Relaxed structures from a DFT study of CH3CHCHCH2 adsorbed on Rh(111)

They can include metastable forms and reference structures, such as a clean host or a free molecule. Learned potentials proposed many of the starting structures, and made any amorphous part.

A slab (C4H7Rh64), relaxed in rev-vdW-DF2 with the first 32 atoms held:
75
Lattice="10.7803 0 0 -5.3901 9.336 0 0 0 22.5" pbc="T T F"
Rh 0 1.556 6
Rh 2.695 1.556 6
Rh 5.39 1.556 6
Rh 8.085 1.556 6
Rh -1.347 3.89 6
Rh 1.347 3.89 6
Rh 4.043 3.89 6
Rh 6.738 3.89 6
Rh -2.695 6.224 6
Rh 0 6.224 6
Rh 2.695 6.224 6
Rh 5.39 6.224 6
Rh -4.043 8.558 6
Rh -1.348 8.558 6
Rh 1.348 8.558 6
Rh 4.043 8.558 6
Rh 1.347 0.778 8.2
Rh 4.043 0.778 8.2
Rh 6.738 0.778 8.2
Rh 9.433 0.778 8.2
Rh 0 3.112 8.2
Rh 2.695 3.112 8.2
Rh 5.39 3.112 8.2
Rh 8.085 3.112 8.2
Rh -1.347 5.446 8.2
Rh 1.347 5.446 8.2
Rh 4.043 5.446 8.2
Rh 6.738 5.446 8.2
Rh -2.695 7.78 8.2
Rh 0 7.78 8.2
Rh 2.695 7.78 8.2
Rh 5.39 7.78 8.2
Rh 0.002 0.009 10.388
Rh 2.678 0.001 10.37
Rh 5.377 0.004 10.365
Rh 8.088 0.005 10.361
Rh -1.33 2.322 10.396
Rh 1.334 2.33 10.375
Rh 4.023 2.33 10.374
Rh 6.738 2.337 10.365
Rh -0.007 4.667 10.359
Rh 2.687 4.668 10.362
Rh 5.387 4.676 10.361
Rh 8.081 4.669 10.368
Rh -4.05 7.023 10.38
Rh -1.359 7.008 10.362
Rh 1.341 7.006 10.361
Rh 4.043 7.011 10.36
Rh 2.713 1.582 12.529
Rh 5.381 1.564 12.53
Rh 8.053 1.56 12.529
Rh -1.367 3.91 12.527
Rh 1.34 3.921 12.517
Rh 4.04 3.902 12.53
Rh 6.725 3.897 12.532
Rh -2.701 6.227 12.528
Rh -0.009 6.237 12.524
Rh 2.684 6.228 12.53
Rh 5.374 6.219 12.524
Rh -1.346 8.558 12.527
Rh 1.332 8.564 12.527
Rh 3.998 8.552 12.518
Rh -4.062 8.547 12.623
Rh -0.018 1.579 12.716
C 1.017 0.942 14.696
C -4.225 8.833 14.702
H 1.937 1.533 14.847
C -0.22 1.639 14.85
H 9.691 1.009 15.082
H 5.683 8.271 15.06
H -3.277 8.464 15.112
H -1.149 3.575 15.18
H 0.636 3.602 15.218
C -0.252 3.006 15.483
H -0.284 2.91 16.585

A slab (C4H7Rh64), relaxed in rev-vdW-DF2 with the first 32 atoms held:
75
Lattice="10.7803 0 0 -5.3901 9.336 0 0 0 22.5" pbc="T T F"
Rh 0 1.556 6
Rh 2.695 1.556 6
Rh 5.39 1.556 6
Rh 8.085 1.556 6
Rh -1.347 3.89 6
Rh 1.347 3.89 6
Rh 4.043 3.89 6
Rh 6.738 3.89 6
Rh -2.695 6.224 6
Rh 0 6.224 6
Rh 2.695 6.224 6
Rh 5.39 6.224 6
Rh -4.043 8.558 6
Rh -1.348 8.558 6
Rh 1.348 8.558 6
Rh 4.043 8.558 6
Rh 1.347 0.778 8.2
Rh 4.043 0.778 8.2
Rh 6.738 0.778 8.2
Rh 9.433 0.778 8.2
Rh 0 3.112 8.2
Rh 2.695 3.112 8.2
Rh 5.39 3.112 8.2
Rh 8.085 3.112 8.2
Rh -1.347 5.446 8.2
Rh 1.347 5.446 8.2
Rh 4.043 5.446 8.2
Rh 6.738 5.446 8.2
Rh -2.695 7.78 8.2
Rh 0 7.78 8.2
Rh 2.695 7.78 8.2
Rh 5.39 7.78 8.2
Rh 10.776 0.004 10.367
Rh 1.346 2.333 10.366
Rh 4.039 2.329 10.36
Rh 6.73 2.329 10.363
Rh 9.425 2.333 10.362
Rh -2.7 4.675 10.361
Rh -0.006 4.689 10.376
Rh 2.686 4.676 10.363
Rh 5.384 4.671 10.361
Rh -4.045 7.008 10.358
Rh -1.351 7.012 10.37
Rh 1.339 7.016 10.37
Rh 4.033 7.009 10.362
Rh -2.675 9.326 10.397
Rh -0.007 9.327 10.392
Rh 2.673 9.331 10.384
Rh -0.012 1.563 12.532
Rh 2.671 1.579 12.527
Rh 5.379 1.598 12.519
Rh 8.083 1.574 12.526
Rh -1.359 3.888 12.53
Rh 1.337 3.894 12.529
Rh 4.031 3.902 12.524
Rh 6.73 3.9 12.53
Rh -2.727 6.221 12.517
Rh -0.017 6.196 12.53
Rh 2.7 6.218 12.525
Rh 5.379 6.227 12.526
Rh -4.069 8.56 12.528
Rh 4.042 8.562 12.529
Rh 1.36 8.578 12.627
Rh -1.374 8.578 12.697
H -0.298 6.822 14.731
C -0.223 7.924 14.662
C 1.112 8.476 14.723
C -1.449 8.647 14.838
H 6.606 0.151 15.131
H 4.719 1.34 15.095
H 1.886 7.786 15.079
H -2.31 8.021 15.103
H 2.954 1.187 15.261
C 3.914 0.682 15.463
H 4.022 0.6 16.562

A slab (C4H7Rh64), relaxed in rev-vdW-DF2 with the first 32 atoms held:
75
Lattice="10.7803 0 0 -5.3901 9.336 0 0 0 22.5" pbc="T T F"
Rh 0 1.556 6
Rh 2.695 1.556 6
Rh 5.39 1.556 6
Rh 8.085 1.556 6
Rh -1.347 3.89 6
Rh 1.347 3.89 6
Rh 4.043 3.89 6
Rh 6.738 3.89 6
Rh -2.695 6.224 6
Rh 0 6.224 6
Rh 2.695 6.224 6
Rh 5.39 6.224 6
Rh -4.043 8.558 6
Rh -1.348 8.558 6
Rh 1.348 8.558 6
Rh 4.043 8.558 6
Rh 1.347 0.778 8.2
Rh 4.043 0.778 8.2
Rh 6.738 0.778 8.2
Rh 9.433 0.778 8.2
Rh 0 3.112 8.2
Rh 2.695 3.112 8.2
Rh 5.39 3.112 8.2
Rh 8.085 3.112 8.2
Rh -1.347 5.446 8.2
Rh 1.347 5.446 8.2
Rh 4.043 5.446 8.2
Rh 6.738 5.446 8.2
Rh -2.695 7.78 8.2
Rh 0 7.78 8.2
Rh 2.695 7.78 8.2
Rh 5.39 7.78 8.2
Rh 2.689 0.002 10.362
Rh 5.392 0.005 10.361
Rh 8.079 0.027 10.39
Rh 10.771 0.006 10.361
Rh 1.338 2.336 10.365
Rh 4.051 2.334 10.366
Rh 6.738 2.342 10.383
Rh 9.411 2.332 10.385
Rh -0.01 4.666 10.363
Rh 2.698 4.669 10.362
Rh 5.398 4.661 10.377
Rh 8.074 4.66 10.374
Rh -1.354 7.001 10.364
Rh 1.347 7.008 10.362
Rh 4.039 7.007 10.37
Rh 6.733 7 10.363
Rh 5.352 1.545 12.525
Rh 0.012 1.558 12.524
Rh 2.686 1.559 12.528
Rh -1.327 3.913 12.515
Rh 1.347 3.896 12.528
Rh 4.023 3.897 12.528
Rh -2.7 6.24 12.526
Rh -0.002 6.228 12.532
Rh 2.687 6.223 12.529
Rh 5.385 6.231 12.528
Rh 1.33 8.54 12.52
Rh 4.044 8.548 12.528
Rh -4.046 8.561 12.527
Rh -1.357 8.555 12.53
Rh 6.738 3.9 12.621
Rh 8.082 1.541 12.736
C 7.172 2.144 14.728
C 6.948 3.583 14.695
H 6.289 1.514 14.919
C 8.444 1.518 14.863
H 9.293 2.193 15.04
H 7.795 4.194 15.037
H 5.991 3.909 15.123
H 4.079 8.956 15.137
H 2.304 8.868 15.316
C 8.577 0.162 15.503
H 8.697 0.273 16.597
